Relaxed surfaces of Gd2ZrO5 (Pnma)

Miller indices refer to the conventional cell with roughly a = 10.8 Å, b = 3.9 Å, c = 11.5 Å. A slab's termination, or an adsorbate's site, needn't be the most stable one. Unless it was free, the lattice is the bulk crystal's, which may come from another functional.

A (210) slab (32 Gd, 80 O and 16 Zr atoms), relaxed in r2SCAN:
128
Lattice="11.6311 0 0 0 13.1546 0 0 0 26.3642" pbc="T T F"
O 3.021 1.688 7.62
O 2.795 8.265 7.62
O 7.091 1.626 7.714
O 10.356 8.204 7.714
O 11.106 1.582 7.771
O 6.34 8.16 7.771
O 7.512 5.187 7.9
O 9.935 11.765 7.9
O 1.208 5 8.177
O 4.607 11.577 8.177
Zr 1.312 0.974 8.272
Zr 4.504 7.552 8.272
Gd 8.998 0.567 8.522
Gd 8.448 7.144 8.522
Gd 5.17 0.604 8.577
Gd 0.646 7.181 8.577
Zr 7.116 3.448 8.659
Gd 3.097 3.838 8.683
Zr 10.33 10.025 8.659
Gd 2.718 10.415 8.683
Gd 11.002 3.784 8.776
Gd 6.445 10.362 8.776
O 5.159 2.94 9.149
O 0.656 9.517 9.149
O 8.969 2.816 9.256
O 4.013 5.966 9.333
O 8.477 9.393 9.256
O 1.802 12.544 9.333
O 10.389 6 9.442
O 7.057 12.577 9.442
O 1.305 2.508 9.547
O 4.51 9.085 9.547
O 4.622 0.606 10.848
O 9.813 0.644 10.762
O 7.071 3.859 10.753
O 1.194 7.184 10.848
O 7.633 7.221 10.762
O 10.375 10.436 10.753
O 3.094 3.819 10.932
O 2.722 10.397 10.932
O 11.035 3.651 11.014
O 6.411 10.229 11.014
Zr 1.298 3.093 11.524
Zr 4.518 9.671 11.524
Gd 8.946 2.712 11.589
Gd 5.138 2.794 11.576
Gd 3.169 6.059 11.636
Gd 8.5 9.29 11.589
Gd 0.677 9.372 11.576
Gd 2.647 12.636 11.636
Gd 10.906 5.983 11.715
Gd 6.541 12.561 11.715
Zr 7.114 5.633 11.785
Zr 10.333 12.211 11.785
O 5.189 5.105 12.238
O 0.626 11.683 12.238
O 8.915 4.933 12.367
O 8.532 11.51 12.367
O 7.03 1.6 12.455
O 1.264 4.862 12.541
O 10.416 8.177 12.455
O 4.552 11.44 12.541
O 1.764 1.534 12.568
O 4.051 8.111 12.568
O 9.867 2.815 13.796
O 7.079 6.063 13.823
O 7.579 9.392 13.796
O 10.367 12.641 13.823
O 4.601 2.748 13.909
O 1.215 9.325 13.909
O 3.099 5.993 13.997
O 2.717 12.57 13.997
O 11.005 5.82 14.126
O 6.442 12.398 14.126
Gd 5.091 4.942 14.649
Zr 1.298 5.292 14.579
Gd 0.725 11.519 14.649
Zr 4.517 11.87 14.579
Gd 8.984 4.866 14.728
Gd 8.462 11.444 14.728
Zr 10.333 1.255 14.84
Gd 2.685 1.636 14.775
Gd 6.493 1.554 14.788
Zr 7.113 7.832 14.84
Gd 10.954 8.131 14.788
Gd 3.131 8.213 14.775
O 8.538 0.529 15.432
O 0.596 0.697 15.35
O 8.909 7.106 15.432
O 5.22 7.274 15.35
O 7.009 3.742 15.517
O 10.438 10.319 15.517
O 4.56 0.489 15.611
O 1.817 3.704 15.602
O 1.256 7.066 15.611
O 3.998 10.282 15.602
O 10.326 1.84 16.817
O 7.121 8.417 16.817
O 4.574 4.925 16.922
O 1.242 11.503 16.922
O 9.828 4.959 17.031
O 7.619 11.536 17.031
O 2.662 1.533 17.108
O 3.154 8.11 17.108
O 6.472 1.408 17.215
O 10.975 7.985 17.215
Gd 0.63 0.564 17.588
Gd 5.186 7.141 17.588
Gd 8.534 0.51 17.681
Zr 4.515 0.901 17.705
Gd 8.913 7.087 17.681
Zr 1.301 7.478 17.705
Gd 6.461 3.744 17.787
Gd 2.633 3.782 17.842
Gd 10.986 10.322 17.787
Gd 3.183 10.359 17.842
Zr 10.319 3.374 18.092
Zr 7.127 9.951 18.092
O 7.023 5.926 18.187
O 10.423 12.503 18.187
O 1.696 5.738 18.465
O 4.119 12.316 18.465
O 4.54 2.722 18.65
O 0.525 2.765 18.594
O 1.275 9.299 18.65
O 5.291 9.343 18.594
O 8.611 2.659 18.745
O 8.836 9.237 18.745

A (103) slab (24 Gd, 60 O and 12 Zr atoms), relaxed in r2SCAN with the first 34 atoms held:
96
Lattice="3.7815 0 0 0 34.3206 0 0 0 26.006" pbc="T T F"
O 2.836 25.849 11.021
O 0.945 8.472 11.338
O 0.945 19.739 11.441
O 0.945 31.487 11.493
Zr 2.836 32.233 11.782
O 2.836 5.486 11.859
Gd 2.836 9.745 11.879
Gd 2.836 21.144 11.859
O 0.945 22.627 11.852
O 0.945 2.153 12.621
Gd 0.945 6.624 12.81
O 0.945 13.661 12.812
O 0.945 16.441 12.779
O 0.945 25.303 12.778
Gd 0.945 29.46 12.799
O 2.836 33.855 12.87
Zr 0.945 18.384 12.975
Zr 2.836 26.063 13.031
O 0.945 10.592 13.136
Gd 2.836 3.502 13.196
Gd 2.836 14.987 13.207
O 2.836 19.143 13.228
O 2.836 28.006 13.227
O 2.836 30.786 13.194
O 2.836 7.973 13.385
Gd 0.945 0.381 14.127
O 0.945 4.64 14.147
Gd 0.945 23.303 14.147
Zr 0.945 12.214 14.224
O 2.836 21.82 14.154
O 2.836 12.96 14.513
O 2.836 24.708 14.565
O 2.836 1.655 14.668
O 0.945 18.598 14.985
O 0.945 21.866 7.357
O 0.945 32.65 7.661
O 0.945 9.812 7.835
Zr 2.836 22.051 8.081
Gd 2.836 33.681 8.244
Gd 2.836 11.105 8.31
O 0.945 16.485 8.439
O 0.945 12.547 8.467
O 2.836 29.671 8.543
O 0.945 26.449 9.02
O 0.945 6.432 9.073
Zr 2.836 16.054 9.143
Gd 0.945 30.768 9.069
O 2.836 20.388 9.202
O 0.945 3.76 9.257
Zr 0.945 8.369 9.283
O 0.945 0.6 9.353
Gd 0.945 18.998 9.436
O 2.836 23.424 9.373
O 2.836 9.116 9.591
Gd 2.836 27.709 9.551
Gd 2.836 4.951 9.671
O 2.836 32.244 9.775
O 2.836 17.776 10.033
Gd 0.945 24.74 10.33
Zr 0.945 2.172 10.502
O 2.836 14.673 10.467
O 2.836 11.712 10.582
Gd 0.945 13.015 10.567
O 0.945 28.798 10.734
O 2.836 2.886 10.875
O 0.945 7.241 15.131
O 2.836 15.649 15.271
Gd 2.836 31.432 15.439
O 0.945 32.735 15.424
Zr 2.836 7.955 15.504
O 0.945 29.774 15.539
Gd 2.836 19.707 15.675
O 0.945 26.671 15.972
O 0.945 12.203 16.231
Gd 0.945 5.175 16.335
O 0.945 1.01 16.415
Gd 0.945 16.738 16.455
O 0.945 21.023 16.632
Gd 2.836 25.449 16.57
Zr 2.836 1.758 16.723
O 2.836 6.367 16.749
O 2.836 9.526 16.653
O 0.945 24.059 16.805
O 2.836 3.695 16.933
Gd 2.836 13.679 16.937
Zr 0.945 28.393 16.862
O 2.836 17.998 16.986
O 0.945 14.776 17.463
O 2.836 31.9 17.539
O 2.836 27.961 17.567
Gd 0.945 33.343 17.696
Gd 0.945 10.766 17.762
Zr 0.945 22.395 17.925
O 2.836 0.315 18.171
O 2.836 11.797 18.345
O 2.836 22.579 18.65

A (203) slab (32 Gd, 80 O and 16 Zr atoms), relaxed in r2SCAN with the first 54 atoms held:
128
Lattice="3.7815 0 0 0 39.7963 0 0 0 27.8131" pbc="T T F"
O 0.945 8.101 11.67
O 0.945 34.437 11.722
O 2.836 11.428 11.756
Zr 2.836 15.816 11.844
O 0.945 21.454 11.856
Gd 2.836 2.813 12.09
Gd 2.836 29.383 12.113
O 0.945 30.899 12.101
Gd 0.945 39.352 12.127
Gd 0.945 12.855 12.158
Zr 2.836 22.092 12.339
Zr 0.945 26.437 12.328
Gd 2.836 9.177 12.54
Gd 2.836 35.674 12.51
Gd 0.945 5.92 12.577
O 2.836 17.631 12.566
Gd 0.945 19.146 12.555
O 2.836 27.076 12.812
Zr 0.945 32.713 12.824
O 2.836 14.092 12.946
O 0.945 37.101 12.911
O 2.836 0.631 12.998
O 0.945 3.645 13.317
O 2.836 20.312 13.299
O 2.836 33.374 13.276
O 2.836 7.059 13.501
O 2.836 23.352 13.832
O 0.945 9.646 13.981
O 0.945 25.938 14.312
O 0.945 12.685 14.514
O 2.836 29.352 14.496
O 0.945 39.42 14.537
O 0.945 32.366 14.815
O 0.945 18.906 14.868
O 2.836 35.692 14.902
Zr 2.836 0.284 14.99
O 0.945 5.922 15.001
O 0.945 15.367 15.247
Gd 2.836 27.077 15.236
Gd 2.836 13.851 15.259
Gd 0.945 23.82 15.273
Gd 0.945 37.12 15.303
Zr 2.836 6.56 15.485
Zr 0.945 10.906 15.474
O 2.836 2.099 15.712
Gd 0.945 3.615 15.7
Gd 2.836 20.142 15.655
Gd 0.945 30.185 15.723
Gd 2.836 33.442 15.686
O 2.836 11.544 15.957
Zr 0.945 17.182 15.969
O 0.945 21.57 16.057
O 2.836 24.896 16.143
O 2.836 38.357 16.091
O 0.945 31.121 7.793
O 0.945 17.17 8.096
O 0.945 3.745 8.357
O 0.945 23.626 8.408
Zr 2.836 31.312 8.543
O 2.836 20.557 8.596
O 2.836 26.933 8.609
O 0.945 37.004 8.605
O 0.945 10.198 8.685
O 0.945 39.676 8.853
Gd 2.836 4.858 9.033
O 0.945 6.528 8.967
Gd 0.945 15.269 9.036
Gd 2.836 18.389 8.975
Gd 2.836 24.581 9.093
Gd 0.945 27.846 9.235
O 2.836 33.18 9.215
Zr 2.836 37.857 9.179
Zr 0.945 1.839 9.273
Gd 0.945 21.529 9.364
Gd 2.836 11.31 9.461
Gd 0.945 34.81 9.523
Zr 0.945 8.383 9.648
O 2.836 2.53 9.697
O 0.945 12.867 9.69
O 2.836 29.731 9.71
O 2.836 16.013 9.807
O 2.836 9.037 10.137
O 2.836 35.949 10.115
O 0.945 18.996 10.303
O 2.836 22.828 10.468
O 0.945 25.655 10.536
O 2.836 38.575 10.935
O 0.945 1.697 11.272
O 2.836 5.024 11.316
O 0.945 15.185 11.394
O 0.945 28.27 11.438
O 2.836 4.728 16.375
O 2.836 17.813 16.419
O 0.945 27.974 16.498
O 2.836 31.3 16.541
O 0.945 34.219 16.878
O 2.836 7.343 17.277
O 0.945 10.171 17.346
O 2.836 14.002 17.51
O 0.945 23.96 17.676
O 0.945 36.845 17.698
O 0.945 16.984 18.006
O 0.945 3.267 18.103
O 2.836 20.13 18.123
O 0.945 30.467 18.116
Zr 2.836 24.615 18.165
Gd 2.836 37.984 18.29
Gd 2.836 11.468 18.449
Gd 0.945 21.687 18.352
Zr 2.836 31.159 18.539
Gd 2.836 5.151 18.578
Zr 0.945 34.937 18.634
O 0.945 39.614 18.598
Gd 0.945 8.415 18.72
Gd 0.945 14.608 18.838
Gd 2.836 17.729 18.777
O 2.836 26.469 18.846
Gd 0.945 28.14 18.78
O 2.836 33.118 18.96
O 2.836 22.799 19.127
O 0.945 6.065 19.204
O 0.945 12.441 19.218
O 2.836 35.79 19.209
Zr 0.945 1.686 19.27
O 2.836 9.371 19.405
O 2.836 29.252 19.456
O 2.836 15.827 19.717
O 2.836 1.877 20.021

A (211) slab (32 Gd, 80 O and 16 Zr atoms), relaxed in r2SCAN:
128
Lattice="12.2304 0 0 -2.3384 12.9451 0 0 0 28.3351" pbc="T T F"
O 8.442 1.022 7.612
O 8.037 4.565 7.996
Gd 4.405 12.632 8.252
Zr 7.798 2.732 8.602
O 10.349 7.923 8.561
O 6.033 1.634 8.669
O 9.219 11.446 8.715
O -0.133 1.652 8.784
Gd 10.183 0.259 9.009
Gd 8.613 6.478 9.018
Zr 9.595 9.675 9.444
O 7.935 8.561 9.516
O 1.78 8.698 9.501
O 3.161 2.342 9.558
O 9.473 2.418 9.692
O 0.8 5.224 9.659
O 5.865 12.184 9.687
Zr 1.548 1.287 9.787
Gd 11.362 3.691 9.803
Gd -0.178 7.279 9.923
O 2.94 12.15 10.018
O 10.228 5.715 10.302
O -0.813 9.525 10.473
Gd 1.056 10.767 10.527
O 7.063 3.023 10.594
Zr 3.334 8.284 10.641
O 5.111 9.104 10.551
Gd 2.618 4.387 10.671
Gd 5.137 1.585 10.798
O 7.002 6.34 10.786
O -0.173 12.718 10.902
O 0.946 2.707 11.044
O 10.41 0.396 11.397
Gd 4.71 11.378 11.442
O 4.655 3.781 11.546
O 2.957 6.585 11.548
O 8.992 10.014 11.452
Gd 7.114 8.565 11.608
Zr 6.513 4.673 11.662
O 2.785 9.806 11.791
Gd 8.812 2.124 11.912
O 10.796 3.468 11.959
O 6.894 0.713 12.261
O -0.291 7.25 12.268
Zr 8.406 11.714 12.424
O 6.633 10.706 12.5
Gd 10.081 5.701 12.636
O 8.207 4.274 12.681
O 0.538 10.676 12.713
O 2.056 4.252 12.834
Gd -1.418 9.255 12.81
Zr 0.319 3.212 12.953
O 4.052 1.342 13.094
O 9.043 7.722 13.143
O -2.032 11.506 13.377
Gd -0.111 12.831 13.371
O 5.863 4.995 13.611
Gd 1.533 6.45 13.571
O 5.716 8.375 13.679
Zr 2.235 10.233 13.746
O 4.053 11.142 13.714
O -0.27 4.907 13.933
Gd 4.016 3.513 13.987
O 0.789 1.713 14.074
Gd 5.875 0.483 14.348
O 9.103 2.284 14.261
O 7.823 12.035 14.402
O 3.501 5.8 14.62
Zr 5.318 6.71 14.589
O 1.837 8.567 14.655
O 1.69 11.947 14.724
Gd 6.02 10.492 14.764
Gd 7.664 4.111 14.964
O 9.586 5.436 14.957
O 5.839 2.655 15.241
O -1.489 9.22 15.191
Zr 9.573 0.785 15.381
Gd 8.971 7.687 15.525
O 5.497 12.69 15.501
O 7.015 6.266 15.622
Gd 9.702 11.241 15.699
O -0.653 12.668 15.653
O 0.92 6.236 15.835
Zr -0.853 5.228 15.911
O 2.997 3.284 16.073
O 7.845 9.692 16.067
O 11.326 0.529 16.375
Gd 1.08 1.872 16.422
O 4.768 7.136 16.543
Gd 0.439 8.377 16.727
Zr 1.04 12.269 16.673
O 5.236 0.216 16.788
O 4.596 10.357 16.786
O -0.519 3.6 16.937
Gd 2.843 5.564 16.894
O 10.791 6.928 16.882
O 8.946 1.29 17.291
O 7.727 4.224 17.433
Gd 4.755 2.412 17.537
O 0.551 10.602 17.548
O 2.829 0.974 17.74
Zr 4.219 8.658 17.694
Gd 4.935 12.555 17.663
Gd 6.497 6.175 17.808
O 2.442 7.838 17.783
O 8.366 7.417 17.862
O 9.555 11.227 18.033
O 4.613 4.792 18.316
Gd 7.731 9.663 18.412
Gd 10.76 0.306 18.532
Zr 8.343 2.71 18.548
O 0.419 1.58 18.642
O 1.688 4.758 18.647
O 6.753 11.718 18.675
O 6.731 1.655 18.776
O 5.773 8.244 18.834
O -0.382 8.381 18.818
Zr 10.188 7.267 18.891
Gd -0.291 3.739 19.326
Gd -1.06 10.464 19.317
O 10.025 2.345 19.55
O 10.564 5.496 19.62
Zr 2.093 1.265 19.733
O 3.859 2.363 19.666
O 9.435 9.019 19.774
Gd 3.148 4.31 20.083
O -0.485 12.377 20.338
O 1.45 2.975 20.723

A (102) slab (16 Gd, 40 O and 8 Zr atoms), relaxed in r2SCAN with the first 27 atoms held:
64
Lattice="3.7815 0 0 0 24.4677 0 0 0 26.108" pbc="T T F"
Zr 0.945 2.154 11.102
O 2.836 9.155 11.15
O 0.945 21.619 11.274
O 2.836 2.849 11.499
O 0.945 15.313 11.624
Zr 2.836 22.314 11.672
Zr 2.836 16.026 11.987
Gd 0.945 19.42 12.264
O 2.836 11.663 12.465
O 2.836 17.919 12.47
Gd 0.945 13.13 12.679
O 0.945 8.353 12.806
O 2.836 5.323 12.877
O 2.836 20.672 12.852
O 2.836 23.755 12.99
O 0.945 1.914 13.134
O 2.836 14.458 13.302
Gd 2.836 9.532 13.531
Gd 2.836 3.162 13.903
Gd 0.945 6.307 13.987
Gd 0.945 24.405 14.359
O 0.945 19.479 14.589
O 2.836 7.555 14.756
O 0.945 10.182 14.9
O 0.945 4.146 15.013
O 0.945 13.265 15.038
O 2.836 1.116 15.084
O 0.945 23.294 7.662
O 2.836 20.176 8.043
O 0.945 16.827 8.078
Gd 2.836 24.216 8.419
Gd 2.836 18.147 8.771
Gd 0.945 21.23 8.76
Gd 0.945 15.089 9.274
O 0.945 10.13 9.548
O 2.836 22.518 9.647
O 0.945 0.731 9.758
O 2.836 15.93 9.956
O 0.945 18.96 10.028
O 0.945 3.914 10.059
Gd 2.836 11.289 10.186
O 0.945 12.853 10.249
O 0.945 6.598 10.26
Gd 2.836 5.022 10.626
Zr 0.945 8.467 10.76
Gd 2.836 20.979 15.223
O 0.945 22.33 15.338
Gd 2.836 14.373 15.524
O 0.945 16.061 15.556
Zr 0.945 17.993 15.922
O 0.945 6.877 16.361
Zr 0.945 11.301 16.409
O 2.836 18.322 16.572
O 0.945 0.407 16.712
O 2.836 12.283 16.711
Zr 2.836 7.629 16.753
Zr 2.836 1.128 17.138
O 2.836 9.64 17.077
Gd 0.945 4.653 17.284
O 2.836 21.453 17.331
O 2.836 3.08 17.547
Gd 0.945 22.752 17.685
O 2.836 5.874 17.859
O 2.836 24.035 18.396

A (110) slab (24 Gd, 60 O and 12 Zr atoms), relaxed in r2SCAN:
96
Lattice="11.4082 0 0 0 11.6311 0 0 0 26.1725" pbc="T T F"
O 2.921 0.662 7.923
O 0.855 4.61 8.019
O 0.453 10.252 8.129
O 3.131 8.576 8.348
Zr 2.337 10.442 8.331
Gd 2.135 2.737 8.361
Gd 2.21 6.439 8.416
O 9.142 2.922 8.511
O 3.566 4.534 8.632
O 9.154 7.061 8.573
O 9.137 11.076 8.653
Zr 10.002 1.23 8.977
Gd 10.386 5.134 9.1
Gd 10.324 8.988 9.131
O 0.385 1.833 9.598
O 0.352 7.042 9.586
O 5.794 7.313 9.828
O 6.121 1.212 9.996
Zr 7.696 7.047 10.006
Gd 7.387 3.051 10.12
Gd 7.424 11.001 10.22
O 8.348 5.109 10.318
O 2.731 10.519 10.303
O 2.924 2.673 10.428
O 8.418 8.932 10.411
O 2.995 6.433 10.459
O 8.909 1.26 10.639
Zr 3.804 4.526 10.622
Gd 4.113 8.49 10.691
Gd 4.144 0.723 10.931
O 5.548 3.975 11.339
O 11.071 4.624 11.292
O 10.927 9.824 11.279
O 5.398 10.38 11.355
Gd 0.956 2.66 11.803
Gd 1.052 6.518 11.787
Zr 1.315 10.367 11.873
O 7.919 7.025 12.104
O 2.184 8.584 12.1
O 2.006 0.641 12.165
O 2.415 4.532 12.232
O 8.023 3.059 12.292
O 8.155 11.006 12.339
Gd 9.167 5.09 12.588
Gd 9.211 8.932 12.645
Zr 8.859 1.27 12.718
O 4.581 7.609 12.925
O 4.7 1.188 13.081
O 10.531 7.004 13.089
O 10.65 1.794 13.245
Gd 6.02 3.117 13.525
Zr 6.372 7.086 13.452
Gd 6.064 10.906 13.581
O 7.076 5.19 13.832
O 7.209 8.875 13.878
O 1.408 10.347 13.939
O 1.816 6.457 14.006
O 7.312 1.21 14.065
O 1.639 2.769 14.071
Zr 2.508 4.551 14.298
Gd 2.771 0.703 14.383
Gd 2.867 8.475 14.367
O 9.833 4.564 14.815
O 9.684 9.79 14.832
O 4.304 4.008 14.892
O 4.16 10.439 14.878
Gd 11.086 6.539 15.238
Gd 11.118 2.675 15.48
O 6.323 7.076 15.531
Zr 0.019 10.342 15.549
O 0.828 0.618 15.711
O 0.899 8.488 15.744
O 6.814 3.117 15.759
O 1.092 4.705 15.868
O 6.883 10.924 15.851
Gd 7.807 5.185 15.951
Gd 7.845 8.867 16.05
Zr 7.536 1.231 16.164
O 9.11 7.027 16.175
O 9.437 1.497 16.342
O 3.471 1.226 16.584
O 3.439 7.647 16.572
Gd 4.908 3.172 17.039
Gd 4.846 10.95 17.07
Zr 5.23 7.047 17.193
O 6.093 5.26 17.518
O 0.258 10.35 17.539
O 6.077 1.246 17.597
O 6.09 8.739 17.659
Gd 1.613 0.624 17.754
O 0.691 2.76 17.823
Zr 1.486 4.626 17.841
Gd 1.689 8.552 17.81
O 3.369 4.431 18.044
O 2.969 10.426 18.152
O 0.907 6.478 18.254

A (101) slab (16 Gd, 40 O and 8 Zr atoms), relaxed in r2SCAN with the first 40 atoms held:
64
Lattice="3.7815 0 0 0 15.847 0 0 0 33.7534" pbc="T T F"
O 2.836 4.557 12.106
O 0.945 12.467 12.091
Gd 2.836 2.18 12.38
O 2.836 15.71 12.836
O 0.945 7.448 13.017
Gd 0.945 5.13 13.474
O 0.945 2.753 13.748
O 2.836 10.691 13.763
Gd 2.836 8.329 14.084
O 0.945 14.416 14.145
Gd 0.945 12.01 14.439
O 2.836 6.063 14.605
Zr 2.836 14.974 14.72
O 2.836 13.066 15.457
O 0.945 8.502 15.59
O 2.836 0.762 15.788
O 0.945 4.65 15.85
Gd 0.945 2.25 16.077
Zr 2.836 5.18 16.451
O 0.945 11.376 16.715
O 2.836 3.245 17.038
Zr 0.945 9.441 17.303
Gd 2.836 12.371 17.676
O 2.836 9.97 17.903
O 0.945 13.858 17.966
O 2.836 6.118 18.164
O 0.945 1.555 18.296
Zr 0.945 15.493 19.034
O 0.945 8.558 19.148
Gd 2.836 2.611 19.314
O 2.836 0.204 19.608
Gd 0.945 6.292 19.669
O 0.945 3.93 19.991
O 2.836 11.867 20.006
Gd 2.836 9.491 20.28
O 2.836 7.173 20.736
O 0.945 14.758 20.917
Gd 0.945 12.44 21.374
O 0.945 10.063 21.647
O 2.836 2.154 21.662
O 0.945 3.761 9.028
Zr 0.945 1.639 9.593
O 0.945 15.515 9.579
Gd 2.836 4.753 9.821
O 2.836 2.269 10.034
O 0.945 6.433 10.052
O 0.945 10.084 10.52
Zr 0.945 8.105 11.091
O 0.945 1.329 11.541
Gd 2.836 10.999 11.476
O 2.836 8.658 11.7
Gd 0.945 14.885 11.733
Gd 2.836 15.582 22.021
O 0.945 5.962 22.054
O 2.836 13.291 22.212
Gd 0.945 3.622 22.277
Zr 2.836 6.516 22.663
O 2.836 4.536 23.234
O 2.836 8.188 23.701
O 0.945 12.352 23.719
Gd 0.945 9.868 23.933
Zr 2.836 12.981 24.16
O 2.836 14.953 24.175
O 2.836 10.86 24.726

A (311) slab (40 Gd, 100 O and 20 Zr atoms), relaxed in r2SCAN:
160
Lattice="12.2304 0 0 -3.5075 15.2394 0 0 0 28.8128" pbc="T T F"
O -0.675 4.655 7.769
O 9.11 1.212 7.921
Zr -1.364 6.416 8.257
O 5.947 12.877 8.276
Gd 9.709 3.229 8.539
O 2.976 5.59 8.477
O 9.192 5.475 8.552
O 4.255 9.209 8.666
Zr 5.289 14.706 8.836
Gd 2.343 8.126 9.086
Gd 3.915 11.465 9.131
O 3.528 13.736 9.12
Gd 1.114 4.293 9.245
O 0.362 6.673 9.216
O -2.593 13.754 9.214
O 1.895 2.204 9.323
O 1.734 10.206 9.297
O 6.334 6.296 9.485
Zr 4.52 5.467 9.653
O 9.109 10.712 9.671
Gd 7.63 12.443 9.691
Gd 0.203 0.703 9.778
O 0.757 14.65 9.826
O 11.354 2.832 9.875
O 10.183 7.434 9.962
O 7.014 14.677 9.971
Gd 5.843 8.619 10.052
O 8.155 3.587 10.233
Zr -0.858 13.62 10.2
O 5.769 10.997 10.424
Gd 3.736 1.595 10.469
O 3.982 7.151 10.552
Gd 8.323 5.958 10.652
O 8.152 0.274 10.756
O 4.019 3.97 10.826
Zr 9.575 9.266 10.828
O 7.861 8.2 11.092
O 2.042 0.027 11.162
O 2.999 11.879 11.192
Gd 2.743 14.178 11.188
O 1.701 8.179 11.26
Zr 7.637 2.127 11.439
Gd 1.126 10.481 11.435
O 5.766 1.289 11.479
O 0.851 4.772 11.46
Gd -0.249 6.893 11.613
O -0.288 12.403 11.633
O -0.845 9.167 11.772
O 11.923 0.976 11.93
O 7.87 13.012 12.011
Gd 11.218 3.318 12.149
O 10.189 5.472 12.2
O 5.243 8.809 12.209
Gd 6.432 14.94 12.207
Zr 3.388 7.958 12.363
O 9.347 1.956 12.503
Gd 4.768 11.253 12.519
O 3.189 1.905 12.614
O 6.97 6.15 12.727
O 9.025 9.897 12.747
Zr 1.458 0.9 12.939
Gd 2.692 4.204 12.875
O 4.672 13.596 12.888
O 2.873 9.791 13.046
O 7.018 2.834 13.292
Gd 7.247 8.464 13.375
Zr 8.408 11.749 13.403
O 0.867 2.77 13.543
O 1.715 14.39 13.488
O 2.933 6.512 13.558
O 6.704 10.731 13.717
O 0.53 10.752 13.794
Gd 5.166 1.449 13.904
O 4.639 3.827 14.027
Zr 6.495 4.712 13.955
O -0.318 7.276 13.972
Gd -0.096 12.98 14.014
Gd -1.336 9.401 14.169
O -1.611 14.874 14.326
O 10.737 3.559 14.449
O -2.014 11.682 14.362
O 10.335 0.367 14.485
Gd 10.06 5.839 14.642
Gd 8.819 2.26 14.796
O 9.04 7.964 14.839
O 4.083 11.413 14.784
Zr 2.227 10.528 14.856
Gd 3.557 13.791 14.907
O 8.193 4.488 15.017
O 2.019 4.508 15.095
O 7.008 0.85 15.323
O 5.79 8.729 15.253
O 7.856 12.47 15.268
Zr 0.315 3.491 15.408
Gd 1.476 6.776 15.436
O 1.704 12.406 15.519
O 5.85 5.449 15.765
O 4.053 1.643 15.926
Gd 6.03 11.036 15.936
Zr 7.265 14.34 15.872
O -0.301 5.342 16.065
O 1.752 9.09 16.084
O 5.534 13.335 16.197
Gd 3.956 3.987 16.293
O -0.624 13.284 16.309
Zr 5.335 7.282 16.447
Gd 2.291 0.3 16.604
O 3.479 6.431 16.603
O -1.466 9.769 16.611
Gd -2.495 11.923 16.662
O 0.854 2.229 16.8
O -3.2 14.265 16.881
O 9.569 6.073 17.04
O 9.013 2.839 17.178
Gd 8.972 8.347 17.198
O 2.956 13.952 17.332
Gd 7.598 4.76 17.375
O 7.872 10.469 17.351
Zr 1.086 13.113 17.372
Gd 5.977 1.062 17.621
O 5.726 3.362 17.619
O 7.022 7.061 17.551
O 6.681 15.213 17.65
O 0.863 7.041 17.719
Zr -0.851 5.975 17.983
O 4.704 11.271 17.985
O 0.57 14.965 18.055
Gd 0.4 9.283 18.159
O 4.741 8.088 18.26
Gd 4.987 13.646 18.342
O 2.956 4.243 18.389
Zr 9.58 1.62 18.61
O 0.568 11.653 18.578
O 1.709 0.562 18.84
Gd 2.879 6.62 18.759
O -1.459 7.807 18.85
O -2.632 12.409 18.936
O 7.964 0.591 18.984
Gd 8.519 14.537 19.033
Gd 1.094 2.798 19.121
O -0.38 4.533 19.144
Zr 4.203 9.772 19.158
O 2.389 8.944 19.326
O 6.989 5.033 19.514
O 6.827 13.037 19.488
O 11.315 1.487 19.596
O 8.362 8.567 19.595
Gd 7.608 10.948 19.565
O 5.193 1.505 19.691
Gd 4.812 3.776 19.68
Gd 6.381 7.115 19.725
Zr 3.432 0.534 19.976
O 4.469 6.031 20.146
O 5.747 9.65 20.334
O -0.47 9.766 20.26
Gd -0.987 12.012 20.272
O 2.772 2.361 20.538
Zr 10.087 8.825 20.554
O -0.388 14.028 20.892
O 9.398 10.585 21.042
